Relaxed point defects in NdPtSb (P63mc)

Each is one defect in a periodic cell, named by the atoms that it adds and removes. Nearby atoms may have rearranged, and its site needn't be the most stable one. Unless it was free, the lattice is the bulk crystal's, which may come from another functional.

One interstitial H atom (HNd12Pt12Sb12), relaxed in r2SCAN with the lattice free:
37
Lattice="-6.8048 -3.9287 0 6.8048 -3.9287 -0.0001 0.0001 -0.0001 16.4511" pbc="T T T"
Pt -0.044 -5.289 1.748
Pt 4.549 -5.227 1.748
Pt 2.306 -1.378 1.748
Sb -4.534 -2.655 1.816
Sb 0.002 -2.655 2.038
Sb 4.539 -2.655 2.338
Nd 2.121 -4.165 4.063
Nd -6.554 -3.994 4.063
Nd -2.365 -3.735 4.063
Pt 4.539 -2.655 5.109
Pt 0.002 -2.655 5.894
Pt -4.534 -2.655 6.101
Sb -0.142 -5.284 6.192
Sb 4.602 -5.145 6.192
Sb 2.351 -1.465 6.192
H -4.534 -2.655 7.844
Nd 2.227 -4.079 8.205
Nd -6.682 -3.945 8.205
Nd -2.344 -3.87 8.205
Pt 0.037 -5.286 10.054
Pt -2.294 -1.369 10.054
Pt 2.264 -1.31 10.054
Sb 4.539 -2.655 10.172
Sb 0.002 -2.655 10.271
Sb -4.534 -2.655 10.621
Nd -2.127 -4.063 12.302
Nd 2.286 -3.795 12.302
Nd -0.152 -0.108 12.302
Pt -4.534 -2.655 13.492
Pt 0.002 -2.655 14.139
Pt 4.539 -2.655 14.187
Sb 0.075 -5.311 14.434
Sb -4.539 -5.193 14.434
Sb -2.334 -1.391 14.435
Nd -2.221 -4.004 16.404
Nd 2.282 -3.906 16.404
Nd -0.054 -0.056 16.404

One Sb vacancy (Nd16Pt16Sb15), relaxed in r2SCAN:
47
Lattice="-6.8041 -3.9283 -8.2147 2.268 11.785 0 4.536 23.57 -16.4295" pbc="T T T"
Pt -0.006 26.263 -22.853
Sb 0.021 28.906 -22.486
Nd 2.21 27.544 -20.506
Nd -0.125 23.516 -20.432
Pt 2.239 24.957 -18.771
Pt -2.275 17.04 -18.693
Pt 0.067 20.984 -18.566
Sb -2.401 14.369 -18.467
Sb 2.336 22.342 -18.404
Sb -0.007 18.354 -18.346
Nd -0.052 15.692 -16.459
Nd -0.062 23.502 -16.507
Nd 2.277 19.726 -16.395
Pt -0.003 18.399 -14.744
Pt -2.273 14.44 -14.626
Pt 2.245 22.259 -14.631
Pt 4.532 26.224 -14.531
Sb 2.258 24.88 -14.356
Sb -2.231 17.061 -14.288
Sb -0.036 20.996 -14.266
Sb 4.514 28.86 -14.279
Nd 2.284 19.69 -12.359
Nd -4.503 7.856 -12.306
Nd -2.229 11.837 -12.296
Nd 0.074 15.652 -12.247
Nd 4.53 23.829 -12.145
Pt -4.481 5.283 -10.509
Pt -2.297 9.151 -10.512
Pt -0.057 13.136 -10.356
Sb -2.111 6.494 -10.26
Pt 2.271 14.482 -10.298
Sb -4.605 2.672 -10.18
Sb -0.025 10.494 -10.198
Nd 2.232 12.012 -8.317
Nd 0.022 15.659 -8.263
Nd -4.55 0.043 -8.174
Nd -4.453 7.873 -8.236
Nd 0.021 7.938 -8.167
Pt 2.227 14.429 -6.485
Pt -2.226 6.586 -6.408
Pt 0.018 10.505 -6.4
Sb -2.26 9.198 -6.081
Sb 2.278 17.037 -6.076
Sb -0.036 13.114 -5.991
Nd -0.009 7.929 -4.073
Pt -0.031 5.249 -2.374
Sb -0.001 2.648 -1.969
